Relaxed structures: R-3 BaSnF6(10-10) on P42/nmc ZrO2(001)

1 cell of BaSnF6(10-10) on 4 of ZrO2(001), with [1-210] along [100]; the film is strained by −1.7% and −1.8% in the plane and +1.5% along its normal. The learned potential PET-MAD placed the film on the substrate, for up to three pairs of terminations. DFT then relaxed up to 6 Å on each side of the interface, with the rest of the substrate held and the rest of the film rigid, and the same atoms of each slab alone.

The interface (9 Ba, 54 F, 56 O, 9 Sn and 28 Zr atoms), relaxed in r2SCAN+rVV10:
156
Lattice="7.1917 0 0 0 7.1917 0 0 0 51.84" pbc="T T F"
O 1.779 0.008 6.664
O 5.375 0.008 6.664
O 1.779 3.603 6.664
O 5.375 3.603 6.664
Zr 1.781 1.804 7.611
Zr 5.377 1.804 7.611
Zr 1.781 5.4 7.611
Zr 5.377 5.4 7.611
O 3.58 1.808 8.549
O 7.176 1.808 8.549
O 3.58 5.404 8.549
O 7.176 5.404 8.549
O 1.781 0.009 9.281
O 5.377 0.009 9.281
O 1.781 3.605 9.281
O 5.377 3.605 9.281
Zr 3.577 0.001 10.251
Zr 7.173 0.001 10.251
Zr 3.577 3.597 10.251
Zr 7.173 3.597 10.251
O 3.589 1.799 11.256
O 7.185 1.799 11.256
O 3.589 5.395 11.256
O 7.185 5.395 11.256
O 1.796 0 11.861
O 5.392 0 11.861
O 1.796 3.596 11.861
O 5.392 3.596 11.861
Zr 1.798 1.798 12.87
Zr 5.394 1.798 12.87
Zr 1.798 5.394 12.87
Zr 5.394 5.394 12.87
O 0 1.798 13.912
O 3.596 1.798 13.912
O 0 5.394 13.912
O 3.596 5.394 13.912
O 1.798 0 14.43
O 5.394 0 14.43
O 1.798 3.596 14.43
O 5.394 3.596 14.43
Zr 0 0 15.471
Zr 3.596 0 15.471
Zr 0 3.596 15.471
Zr 3.596 3.596 15.471
O 0 1.798 16.512
O 3.596 1.798 16.512
O 0 5.394 16.512
O 3.596 5.394 16.512
O 1.798 0 17.03
O 5.394 0 17.03
O 1.798 3.596 17.03
O 5.394 3.596 17.03
Zr 1.798 1.798 18.072
Zr 5.394 1.798 18.072
Zr 1.798 5.394 18.072
Zr 5.394 5.394 18.072
O 0.004 1.744 19.102
O 3.596 1.871 19.096
O 3.595 5.329 19.071
O 7.191 5.481 19.084
O 1.827 0.01 19.616
O 5.452 3.601 19.633
O 5.335 0.018 19.708
O 1.737 3.614 19.747
Zr 3.644 3.615 20.583
Zr 0.03 7.186 20.625
Zr 3.556 0.013 20.732
Zr 7.179 3.589 20.811
O 3.493 5.356 21.608
O 7.038 1.739 21.74
O 3.326 1.878 21.693
O 7.024 5.44 21.685
O 5.236 3.586 22.242
O 1.687 7.158 22.233
O 5.023 0.061 22.442
O 1.401 3.621 22.645
Zr 1.739 1.708 23.318
Zr 5.144 1.872 23.283
Zr 4.985 5.373 23.286
Zr 1.416 5.502 23.464
O 3.295 5.45 24.228
O 3.464 1.891 24.29
O 6.715 5.792 24.281
O 6.966 1.893 24.441
F 1.586 0.12 24.79
F 5.278 3.751 24.945
F 1.158 4.233 25.516
Sn 6.827 3.056 26.04
Ba 7.03 6.759 26.629
F 5.484 1.777 26.819
F 0.953 2.006 27.137
F 3.7 4.112 27.165
F 6.509 4.288 27.534
F 2.309 6.66 27.502
F 4.833 6.614 28.167
Ba 3.365 1.821 28.508
Sn 3.349 5.38 28.59
F 1.812 4.206 29.003
F 0.204 6.517 29.302
F 5.919 1.772 29.583
F 4.46 4.181 29.71
F 2.964 6.594 30.093
F 1.254 1.798 30.299
Ba 6.955 4.17 30.734
Sn 6.963 0.581 30.758
F 5.48 6.54 31.134
F 3.822 1.774 31.38
F 2.289 4.163 31.744
F 0.867 6.591 31.882
F 6.524 1.784 32.245
F 4.838 4.242 32.496
Sn 3.376 2.979 32.884
Ba 3.377 6.574 32.888
F 1.907 1.722 33.27
F 0.226 4.172 33.525
F 5.884 6.561 33.889
F 4.462 1.797 34.027
F 2.928 4.181 34.389
F 1.242 6.639 34.641
Ba 6.973 1.78 35.033
Sn 6.971 5.376 35.029
F 5.503 4.12 35.415
F 3.822 6.569 35.67
F 2.289 1.766 36.033
F 0.867 4.194 36.172
F 6.524 6.578 36.534
F 4.838 1.844 36.786
Sn 3.376 0.582 37.174
Ba 3.377 4.177 37.178
F 1.907 6.517 37.56
F 0.226 1.774 37.815
F 5.884 4.163 38.178
F 4.462 6.591 38.316
F 2.928 1.784 38.679
F 1.242 4.242 38.931
Sn 6.97 2.977 39.309
Ba 6.996 6.582 39.366
F 5.487 1.742 39.711
F 3.773 4.122 40.051
F 2.344 6.547 40.315
F 0.85 1.792 40.462
F 6.526 4.173 40.819
F 4.915 6.54 41.077
Ba 3.373 1.734 41.46
Sn 3.389 5.378 41.531
F 1.882 4.165 41.963
F 0.248 6.598 42.139
F 5.869 1.718 42.623
F 4.397 4.114 42.69
F 2.979 6.679 42.913
F 1.327 1.787 43.286
Ba 6.926 4.159 43.526
Sn 7.037 0.523 43.749
F 5.552 6.454 44.038
F 0.847 6.376 44.78
F 6.662 1.873 45.128

The strained slab of R-3 BaSnF6(10-10) alone (9 Ba, 54 F and 9 Sn atoms), relaxed in r2SCAN+rVV10:
72
Lattice="7.1917 0 0 0 7.1917 0 0 0 33.6" pbc="T T F"
F 0.117 1.696 6.745
F 5.924 4.37 7.089
F 1.222 4.294 7.819
Sn 6.929 3.043 8.123
Ba 7.031 6.601 8.316
F 5.443 1.79 8.577
F 3.792 4.082 8.936
F 0.901 1.847 9.242
F 2.361 6.637 9.155
F 6.525 4.171 9.717
F 4.878 6.598 9.87
Sn 3.378 5.382 10.315
Ba 3.394 1.832 10.394
F 1.854 4.221 10.764
F 0.235 6.591 11.011
F 5.929 1.793 11.376
F 4.426 4.218 11.528
F 2.983 6.634 11.789
F 1.288 1.828 12.133
Sn 6.995 0.596 12.521
Ba 6.965 4.186 12.481
F 5.503 6.556 12.872
F 3.839 1.778 13.151
F 2.306 4.167 13.514
F 0.884 6.595 13.652
F 6.541 1.788 14.015
F 4.855 4.245 14.267
Sn 3.393 2.983 14.655
Ba 3.394 6.578 14.659
F 1.924 1.726 15.04
F 0.243 4.175 15.296
F 5.901 6.564 15.659
F 4.479 1.8 15.797
F 2.945 4.185 16.16
F 1.259 6.642 16.412
Ba 6.99 1.784 16.804
Sn 6.989 5.38 16.8
F 5.52 4.123 17.185
F 3.839 6.572 17.441
F 2.306 1.77 17.804
F 0.884 4.197 17.942
F 6.541 6.582 18.305
F 4.855 1.848 18.557
Sn 3.393 0.585 18.945
Ba 3.394 4.181 18.949
F 1.924 6.52 19.33
F 0.243 1.778 19.585
F 5.901 4.167 19.949
F 4.479 6.595 20.087
F 2.945 1.788 20.45
F 1.259 4.245 20.701
Sn 6.987 2.981 21.08
Ba 7.013 6.586 21.136
F 5.503 1.746 21.482
F 3.79 4.125 21.822
F 2.361 6.551 22.085
F 0.867 1.795 22.233
F 6.543 4.177 22.589
F 4.932 6.543 22.847
Ba 3.39 1.737 23.23
Sn 3.406 5.382 23.301
F 1.899 4.169 23.734
F 0.265 6.602 23.91
F 5.886 1.722 24.393
F 4.415 4.118 24.46
F 2.996 6.682 24.684
F 1.344 1.791 25.056
Ba 6.943 4.163 25.297
Sn 7.054 0.527 25.519
F 5.569 6.458 25.808
F 0.864 6.38 26.55
F 6.679 1.876 26.899
